Relaxed structures from a DFT study of the hcp Ru(10-10) / 6.9 N atoms per nm² / hcp Ru(10-10) junction

They can include metastable forms and reference structures, such as a clean host or a free molecule. Learned potentials proposed many of the starting structures, and made any amorphous part.

One of the parted halves (N2Ru50), relaxed in r2SCAN with the first 20 atoms held:
52
Lattice="6.8861 0 0 3.1517 8.369 0 0 0 36" pbc="T T F"
Ru 5.824 0.837 6.5
Ru 3.7 2.511 6.5
Ru 1.576 4.184 6.5
Ru 6.338 5.858 6.5
Ru 4.214 7.532 6.5
Ru 3.443 0 7.281
Ru 1.319 1.674 7.281
Ru 6.081 3.348 7.281
Ru 3.957 5.021 7.281
Ru 8.719 6.695 7.281
Ru 0 0 8.842
Ru 4.762 1.674 8.842
Ru 2.638 3.348 8.842
Ru 7.4 5.021 8.842
Ru 5.276 6.695 8.842
Ru 2.381 0.837 9.623
Ru 7.143 2.511 9.623
Ru 5.019 4.184 9.623
Ru 2.895 5.858 9.623
Ru 7.657 7.532 9.623
Ru 5.829 0.838 11.187
Ru 3.7 2.51 11.185
Ru 1.578 4.189 11.185
Ru 6.339 5.855 11.185
Ru 4.216 7.537 11.182
Ru 3.954 5.026 11.95
Ru 1.313 1.68 11.972
Ru 6.088 3.341 11.971
Ru 8.716 6.694 11.97
Ru 6.604 8.367 11.961
Ru 5.284 6.694 13.542
Ru 6.879 0 13.563
Ru 4.761 1.664 13.562
Ru 2.635 3.347 13.56
Ru 7.393 5.013 13.568
Ru 2.386 0.847 14.316
Ru 7.145 2.503 14.295
Ru 5.019 4.191 14.292
Ru 2.893 5.864 14.3
Ru 7.664 7.529 14.286
Ru 3.726 2.56 15.841
Ru 6.316 5.888 15.83
Ru 5.833 0.849 15.885
Ru 1.6 4.159 15.929
Ru 4.234 7.489 15.851
Ru 3.952 5.02 16.54
Ru 3.4 0.02 16.598
Ru 1.367 1.567 16.606
Ru 6.006 3.425 16.608
Ru 8.741 6.655 16.604
N 7.685 3.189 17.447
N 8.263 8.278 17.448

One of the parted halves (N2Ru50), relaxed in r2SCAN with the first 20 atoms held:
52
Lattice="6.8861 0 0 3.1517 8.369 0 0 0 36" pbc="T T F"
Ru 0.512 0.631 25.64
Ru 5.274 2.304 25.64
Ru 3.15 3.978 25.64
Ru 7.912 5.652 25.64
Ru 5.788 7.326 25.64
Ru 2.893 1.467 26.421
Ru 7.655 3.141 26.421
Ru 5.531 4.815 26.421
Ru 3.407 6.489 26.421
Ru 8.169 8.163 26.421
Ru 6.336 1.467 27.982
Ru 4.212 3.141 27.982
Ru 2.088 4.815 27.982
Ru 6.85 6.489 27.982
Ru 4.726 8.163 27.982
Ru 3.955 0.631 28.763
Ru 1.831 2.304 28.763
Ru 6.593 3.978 28.763
Ru 4.469 5.652 28.763
Ru 9.231 7.326 28.763
N 5.88 3.052 17.815
N 8.453 6.329 17.816
Ru 6.358 1.427 18.658
Ru 4.168 3.162 18.665
Ru 2.135 4.709 18.657
Ru 6.775 6.567 18.655
Ru 4.72 8.162 18.722
Ru 9.254 7.301 19.334
Ru 3.932 0.661 19.433
Ru 1.85 2.262 19.412
Ru 6.601 3.991 19.379
Ru 4.494 5.701 19.422
Ru 3.154 3.988 20.947
Ru 0.509 0.636 20.963
Ru 5.281 2.302 20.977
Ru 7.913 5.645 20.968
Ru 5.788 7.333 20.971
Ru 2.901 1.467 21.72
Ru 7.647 3.142 21.7
Ru 5.53 4.806 21.701
Ru 3.403 6.489 21.703
Ru 8.162 8.155 21.695
Ru 6.333 1.467 23.293
Ru 4.221 3.139 23.301
Ru 2.082 4.822 23.291
Ru 6.856 6.483 23.291
Ru 4.723 8.168 23.313
Ru 3.956 0.628 24.078
Ru 1.833 2.309 24.08
Ru 6.598 3.98 24.076
Ru 4.469 5.651 24.078
Ru 9.233 7.33 24.078

One of the parted halves (N3Ru50), relaxed in r2SCAN with the first 20 atoms held:
53
Lattice="6.8861 0 0 3.1517 8.369 0 0 0 36" pbc="T T F"
Ru 5.824 0.837 6.5
Ru 3.7 2.511 6.5
Ru 1.576 4.184 6.5
Ru 6.338 5.858 6.5
Ru 4.214 7.532 6.5
Ru 3.443 0 7.281
Ru 1.319 1.674 7.281
Ru 6.081 3.348 7.281
Ru 3.957 5.021 7.281
Ru 8.719 6.695 7.281
Ru 0 0 8.842
Ru 4.762 1.674 8.842
Ru 2.638 3.348 8.842
Ru 7.4 5.021 8.842
Ru 5.276 6.695 8.842
Ru 2.381 0.837 9.623
Ru 7.143 2.511 9.623
Ru 5.019 4.184 9.623
Ru 2.895 5.858 9.623
Ru 7.657 7.532 9.623
Ru 5.826 0.839 11.185
Ru 3.692 2.51 11.183
Ru 8.46 4.183 11.183
Ru 6.342 5.861 11.183
Ru 4.217 7.526 11.183
Ru 3.444 0.004 11.978
Ru 1.323 1.666 11.978
Ru 6.074 3.345 11.961
Ru 3.962 5.021 11.964
Ru 8.72 6.697 11.966
Ru 7.385 5.024 13.544
Ru 4.76 1.676 13.569
Ru 2.65 3.359 13.557
Ru 5.287 6.699 13.559
Ru 3.153 8.362 13.585
Ru 2.403 0.848 14.31
Ru 7.137 2.5 14.309
Ru 5.015 4.188 14.261
Ru 2.896 5.859 14.299
Ru 7.647 7.527 14.301
Ru 6.332 5.8 15.823
Ru 5.822 0.839 15.852
Ru 3.695 2.551 15.86
Ru 8.447 4.193 15.859
Ru 4.228 7.505 15.888
Ru 1.294 1.75 16.593
Ru 6.141 3.337 16.603
Ru 3.899 5.057 16.625
Ru 8.733 6.647 16.588
Ru 6.621 8.32 16.714
N 1.722 0.109 17.455
N 4.437 3.436 17.459
N 8.385 8.299 17.468

One of the parted halves (NRu50), relaxed in r2SCAN with the first 20 atoms held:
51
Lattice="6.8861 0 0 3.1517 8.369 0 0 0 36" pbc="T T F"
Ru 0.512 0.631 25.64
Ru 5.274 2.304 25.64
Ru 3.15 3.978 25.64
Ru 7.912 5.652 25.64
Ru 5.788 7.326 25.64
Ru 2.893 1.467 26.421
Ru 7.655 3.141 26.421
Ru 5.531 4.815 26.421
Ru 3.407 6.489 26.421
Ru 8.169 8.163 26.421
Ru 6.336 1.467 27.982
Ru 4.212 3.141 27.982
Ru 2.088 4.815 27.982
Ru 6.85 6.489 27.982
Ru 4.726 8.163 27.982
Ru 3.955 0.631 28.763
Ru 1.831 2.304 28.763
Ru 6.593 3.978 28.763
Ru 4.469 5.652 28.763
Ru 9.231 7.326 28.763
N 3.726 4.691 17.822
Ru 6.325 1.477 18.722
Ru 4.22 3.059 18.663
Ru 2.024 4.844 18.664
Ru 6.862 6.456 18.721
Ru 4.73 8.193 18.717
Ru 4.489 5.667 19.34
Ru 3.963 0.582 19.403
Ru 1.807 2.286 19.419
Ru 6.612 3.966 19.409
Ru 9.229 7.373 19.414
Ru 5.266 2.306 20.949
Ru 0.516 0.631 20.962
Ru 3.147 3.97 20.958
Ru 7.91 5.661 20.951
Ru 5.795 7.327 20.96
Ru 2.888 1.469 21.717
Ru 7.655 3.141 21.715
Ru 5.52 4.812 21.697
Ru 3.403 6.474 21.693
Ru 8.177 8.162 21.721
Ru 6.337 1.467 23.31
Ru 4.208 3.144 23.291
Ru 2.093 4.812 23.293
Ru 6.846 6.491 23.304
Ru 4.724 8.157 23.3
Ru 3.954 0.633 24.078
Ru 1.832 2.302 24.077
Ru 6.594 3.978 24.078
Ru 4.472 5.653 24.078
Ru 9.23 7.323 24.079

One of the parted halves (NRu50), relaxed in r2SCAN with the first 20 atoms held:
51
Lattice="6.8861 0 0 3.1517 8.369 0 0 0 36" pbc="T T F"
Ru 5.824 0.837 6.5
Ru 3.7 2.511 6.5
Ru 1.576 4.184 6.5
Ru 6.338 5.858 6.5
Ru 4.214 7.532 6.5
Ru 3.443 0 7.281
Ru 1.319 1.674 7.281
Ru 6.081 3.348 7.281
Ru 3.957 5.021 7.281
Ru 8.719 6.695 7.281
Ru 0 0 8.842
Ru 4.762 1.674 8.842
Ru 2.638 3.348 8.842
Ru 7.4 5.021 8.842
Ru 5.276 6.695 8.842
Ru 2.381 0.837 9.623
Ru 7.143 2.511 9.623
Ru 5.019 4.184 9.623
Ru 2.895 5.858 9.623
Ru 7.657 7.532 9.623
Ru 5.826 0.839 11.185
Ru 3.698 2.509 11.184
Ru 8.46 4.188 11.185
Ru 6.338 5.857 11.186
Ru 4.214 7.533 11.185
Ru 1.314 1.677 11.959
Ru 6.078 3.343 11.963
Ru 3.957 5.023 11.953
Ru 8.714 6.699 11.972
Ru 6.599 8.367 11.97
Ru 2.645 3.349 13.542
Ru 7.394 5.025 13.546
Ru 5.275 6.697 13.548
Ru 6.874 -0.001 13.566
Ru 4.758 1.661 13.57
Ru 2.378 0.849 14.312
Ru 7.149 2.514 14.304
Ru 5.022 4.187 14.301
Ru 2.885 5.863 14.314
Ru 7.653 7.526 14.305
Ru 3.697 2.56 15.849
Ru 6.312 5.843 15.844
Ru 5.843 0.855 15.922
Ru 1.582 4.138 15.86
Ru 4.231 7.522 15.854
Ru 1.331 1.644 16.541
Ru 6.084 3.381 16.545
Ru 3.945 5.034 16.541
Ru 3.379 0.032 16.598
Ru 8.725 6.616 16.599
N 8.233 8.251 17.44

One of the parted halves (N3Ru50), relaxed in r2SCAN with the first 20 atoms held:
53
Lattice="6.8861 0 0 3.1517 8.369 0 0 0 36" pbc="T T F"
Ru 0.512 0.631 25.64
Ru 5.274 2.304 25.64
Ru 3.15 3.978 25.64
Ru 7.912 5.652 25.64
Ru 5.788 7.326 25.64
Ru 2.893 1.467 26.421
Ru 7.655 3.141 26.421
Ru 5.531 4.815 26.421
Ru 3.407 6.489 26.421
Ru 8.169 8.163 26.421
Ru 6.336 1.467 27.982
Ru 4.212 3.141 27.982
Ru 2.088 4.815 27.982
Ru 6.85 6.489 27.982
Ru 4.726 8.163 27.982
Ru 3.955 0.631 28.763
Ru 1.831 2.304 28.763
Ru 6.593 3.978 28.763
Ru 4.469 5.652 28.763
Ru 9.231 7.326 28.763
N 7.387 4.926 17.802
N 6.44 8.247 17.785
N 9.818 8.207 17.806
Ru 6.787 6.537 18.538
Ru 4.697 8.202 18.557
Ru 6.346 1.484 18.699
Ru 4.22 3.173 18.723
Ru 2.175 4.702 18.658
Ru 3.949 0.696 19.412
Ru 6.577 3.981 19.356
Ru 4.431 5.596 19.434
Ru 9.229 7.278 19.403
Ru 1.862 2.323 19.452
Ru 5.779 7.318 20.934
Ru 0.513 0.637 20.96
Ru 5.282 2.303 20.98
Ru 3.167 3.969 20.988
Ru 7.901 5.663 20.958
Ru 2.888 1.458 21.713
Ru 7.669 3.152 21.702
Ru 5.536 4.816 21.707
Ru 3.413 6.495 21.702
Ru 8.166 8.157 21.683
Ru 6.338 1.467 23.292
Ru 4.217 3.133 23.314
Ru 2.081 4.825 23.293
Ru 6.854 6.489 23.274
Ru 4.724 8.161 23.294
Ru 3.954 0.626 24.081
Ru 1.827 2.309 24.083
Ru 6.592 3.979 24.076
Ru 4.472 5.652 24.08
Ru 9.231 7.326 24.077

One of the parted halves (N2Ru50, net moment 1.8 μB), relaxed in r2SCAN with the first 20 atoms held:
52
Lattice="6.8861 0 0 3.1517 8.369 0 0 0 36" pbc="T T F"
Ru 5.824 0.837 6.5
Ru 3.7 2.511 6.5
Ru 1.576 4.184 6.5
Ru 6.338 5.858 6.5
Ru 4.214 7.532 6.5
Ru 3.443 0 7.281
Ru 1.319 1.674 7.281
Ru 6.081 3.348 7.281
Ru 3.957 5.021 7.281
Ru 8.719 6.695 7.281
Ru 0 0 8.842
Ru 4.762 1.674 8.842
Ru 2.638 3.348 8.842
Ru 7.4 5.021 8.842
Ru 5.276 6.695 8.842
Ru 2.381 0.837 9.623
Ru 7.143 2.511 9.623
Ru 5.019 4.184 9.623
Ru 2.895 5.858 9.623
Ru 7.657 7.532 9.623
Ru 5.821 0.834 11.186
Ru 3.698 2.514 11.184
Ru 1.576 4.185 11.186
Ru 6.34 5.856 11.184
Ru 4.217 7.535 11.186
Ru 3.443 0 11.961
Ru 1.312 1.671 11.972
Ru 6.088 3.345 11.965
Ru 3.95 5.024 11.965
Ru 8.726 6.698 11.972
Ru 2.633 3.352 13.549
Ru 7.405 5.017 13.549
Ru 0 0 13.587
Ru 4.774 1.684 13.556
Ru 5.263 6.685 13.556
Ru 2.38 0.826 14.305
Ru 7.146 2.517 14.287
Ru 5.019 4.185 14.308
Ru 2.892 5.852 14.287
Ru 7.657 7.543 14.305
Ru 1.576 4.184 15.837
Ru 5.793 0.862 15.887
Ru 3.68 2.491 15.857
Ru 6.358 5.878 15.857
Ru 4.245 7.507 15.888
Ru 3.443 0 16.545
Ru 1.374 1.667 16.596
Ru 6.048 3.418 16.609
Ru 3.991 4.95 16.609
Ru 8.662 6.702 16.596
N 6.564 1.777 17.445
N 3.472 6.589 17.444
